Relaxed structures: Fm-3m BaF2(111) on P-3m1 TiS2(0001)

4 cells of BaF2(111) on 7 of TiS2(0001), with [1-10] along [5-4-10]; the film is strained by +3.7% and +3.7% in the plane and −3.0% along its normal. The learned potential PET-MAD placed the film on the substrate, for up to three pairs of terminations. DFT then relaxed up to 6 Å on each side of the interface, with the rest of the substrate held and the rest of the film rigid, and the same atoms of each slab alone.

The interface (24 Ba, 48 F, 56 S and 28 Ti atoms), relaxed in r2SCAN+rVV10:
156
Lattice="-1.7061 8.8651 0 -6.8243 -5.9101 0 0 0 56" pbc="T T F"
S -6.826 -1.976 7.334
S -3.414 -1.976 7.334
S -5.12 0.979 7.334
S -1.708 0.979 7.334
S -6.826 3.934 7.334
S -3.414 3.934 7.334
S -1.708 6.889 7.334
Ti -5.123 -2.968 8.745
Ti -6.829 -0.013 8.745
Ti -3.417 -0.013 8.745
Ti -5.123 2.942 8.745
Ti -1.711 2.942 8.745
Ti -3.417 5.897 8.745
Ti -1.711 8.852 8.745
S -6.826 -3.945 10.149
S -5.12 -0.99 10.149
S -1.708 -0.99 10.149
S -6.826 1.965 10.149
S -3.414 1.965 10.149
S -5.12 4.92 10.149
S -1.708 4.92 10.149
S -6.824 -1.97 13.06
S -3.412 -1.97 13.06
S -5.118 0.985 13.06
S -1.706 0.985 13.06
S -6.824 3.94 13.06
S -3.412 3.94 13.06
S -1.706 6.895 13.06
Ti -5.118 -2.955 14.466
Ti -6.824 0 14.466
Ti -3.412 0 14.466
Ti 0 0 14.466
Ti -5.118 2.955 14.466
Ti -1.706 2.955 14.466
Ti -3.412 5.91 14.466
S -6.824 -3.94 15.873
S -5.118 -0.985 15.873
S -1.706 -0.985 15.873
S -6.824 1.97 15.873
S -3.412 1.97 15.873
S -5.118 4.925 15.873
S -1.706 4.925 15.873
S -6.824 -1.97 18.783
S -3.412 -1.97 18.783
S -5.118 0.985 18.783
S -1.706 0.985 18.783
S -6.824 3.94 18.783
S -3.412 3.94 18.783
S -1.706 6.895 18.783
Ti -5.118 -2.955 20.19
Ti -6.824 0 20.19
Ti -3.412 0 20.19
Ti 0 0 20.19
Ti -5.118 2.955 20.19
Ti -1.706 2.955 20.19
Ti -3.412 5.91 20.19
S -6.824 -3.94 21.597
S -5.118 -0.985 21.597
S -1.706 -0.985 21.597
S -6.824 1.97 21.597
S -3.412 1.97 21.597
S -5.118 4.925 21.597
S -1.706 4.925 21.597
S -6.835 -1.966 24.512
S -3.413 -1.963 24.512
S -5.129 0.998 24.515
S -1.709 0.987 24.522
S -6.837 3.942 24.521
S -3.419 3.947 24.522
S -1.713 6.908 24.524
Ti -5.121 -2.945 25.919
Ti -6.827 0.002 25.925
Ti -3.425 0.003 25.92
Ti -0.007 0.007 25.944
Ti -5.13 2.961 25.916
Ti -1.705 2.958 25.912
Ti -3.417 5.922 25.918
S -6.826 -3.928 27.335
S -5.122 -0.98 27.303
S -1.715 -0.981 27.341
S -6.824 1.972 27.344
S -3.412 1.978 27.322
S -5.123 4.929 27.322
S -1.714 4.93 27.325
F -1.561 2.087 30.039
F -5.808 3.563 30.038
F -2.388 6.511 30.024
F -4.947 -0.864 30.106
Ba -7.521 -1.367 30.738
Ba -4.106 1.603 30.749
Ba -8.37 3.069 30.706
Ba -4.943 6.022 30.736
F -5.809 -3.337 31.532
F -2.387 -0.38 31.539
F -6.67 1.102 31.54
F -3.248 4.061 31.549
F -7.516 -1.364 33.322
F -4.102 1.595 33.333
F -8.367 3.071 33.305
F -4.954 6.023 33.322
Ba -5.808 -3.335 34.148
Ba -2.393 -0.377 34.151
Ba -6.664 1.101 34.151
Ba -3.249 4.056 34.16
F -4.955 -0.87 34.967
F -1.543 2.085 34.967
F -5.808 3.562 34.967
F -2.396 6.517 34.967
F -5.808 -3.331 36.778
F -2.396 -0.376 36.778
F -6.661 1.102 36.778
F -3.249 4.057 36.778
Ba -4.955 -0.869 37.596
Ba -1.542 2.086 37.596
Ba -5.808 3.563 37.596
Ba -2.395 6.519 37.596
F -7.514 -1.363 38.415
F -4.102 1.592 38.415
F -8.367 3.07 38.415
F -4.955 6.025 38.415
F -4.955 -0.868 40.225
F -1.543 2.087 40.225
F -5.808 3.564 40.225
F -2.396 6.519 40.225
Ba -7.514 -1.361 41.044
Ba -4.101 1.594 41.044
Ba -8.367 3.071 41.044
Ba -4.955 6.026 41.044
F -5.808 -3.333 41.862
F -2.396 -0.378 41.862
F -6.661 1.1 41.862
F -3.249 4.055 41.862
F -7.514 -1.361 43.673
F -4.102 1.594 43.673
F -8.368 3.072 43.673
F -4.955 6.027 43.673
Ba -5.814 -3.332 44.506
Ba -2.402 -0.377 44.506
Ba -6.668 1.101 44.506
Ba -3.255 4.056 44.506
F -4.954 -0.867 45.341
F -1.542 2.088 45.341
F -5.807 3.565 45.341
F -2.395 6.52 45.341
F -5.809 -3.333 47.116
F -2.397 -0.378 47.116
F -6.662 1.099 47.116
F -3.25 4.055 47.116
Ba -4.957 -0.873 47.939
Ba -1.544 2.082 47.939
Ba -5.81 3.559 47.939
Ba -2.398 6.514 47.939
F -7.512 -1.361 48.647
F -4.1 1.594 48.647
F -8.365 3.071 48.647
F -4.953 6.026 48.647

The strained slab of Fm-3m BaF2(111) alone (24 Ba and 48 F atoms), relaxed in r2SCAN+rVV10:
72
Lattice="-1.7061 8.8651 0 -6.8243 -5.9101 0 0 0 32" pbc="T T F"
F -4.952 -0.877 6.675
F -1.539 2.079 6.674
F -5.806 3.557 6.675
F -2.394 6.51 6.679
Ba -7.515 -1.369 7.382
Ba -4.105 1.589 7.381
Ba -8.371 3.064 7.382
Ba -4.956 6.019 7.382
F -5.806 -3.338 8.205
F -2.393 -0.382 8.203
F -6.658 1.094 8.204
F -3.247 4.048 8.204
F -7.514 -1.364 9.977
F -4.101 1.592 9.979
F -8.367 3.068 9.978
F -4.954 6.024 9.976
Ba -5.809 -3.334 10.812
Ba -2.397 -0.378 10.813
Ba -6.661 1.099 10.813
Ba -3.25 4.054 10.814
F -4.953 -0.871 11.646
F -1.541 2.084 11.646
F -5.806 3.562 11.646
F -2.394 6.517 11.646
F -5.807 -3.331 13.456
F -2.395 -0.376 13.456
F -6.66 1.101 13.456
F -3.248 4.056 13.456
Ba -4.953 -0.869 14.275
Ba -1.541 2.086 14.275
Ba -5.806 3.563 14.275
Ba -2.394 6.518 14.275
F -7.512 -1.363 15.093
F -4.1 1.592 15.093
F -8.366 3.069 15.093
F -4.953 6.024 15.093
F -4.954 -0.869 16.904
F -1.541 2.086 16.904
F -5.807 3.564 16.904
F -2.395 6.519 16.904
Ba -7.512 -1.362 17.723
Ba -4.1 1.593 17.723
Ba -8.365 3.071 17.723
Ba -4.953 6.026 17.723
F -5.806 -3.333 18.541
F -2.394 -0.378 18.541
F -6.659 1.099 18.541
F -3.247 4.054 18.541
F -7.513 -1.361 20.352
F -4.101 1.594 20.352
F -8.366 3.071 20.352
F -4.954 6.026 20.352
Ba -5.813 -3.332 21.185
Ba -2.401 -0.377 21.185
Ba -6.666 1.1 21.185
Ba -3.254 4.055 21.185
F -4.952 -0.868 22.019
F -1.54 2.087 22.019
F -5.805 3.565 22.019
F -2.393 6.52 22.019
F -5.807 -3.334 23.795
F -2.395 -0.379 23.795
F -6.66 1.099 23.795
F -3.248 4.054 23.795
Ba -4.955 -0.874 24.618
Ba -1.543 2.081 24.618
Ba -5.808 3.559 24.618
Ba -2.396 6.514 24.618
F -7.511 -1.362 25.326
F -4.098 1.593 25.326
F -8.364 3.071 25.326
F -4.951 6.026 25.326
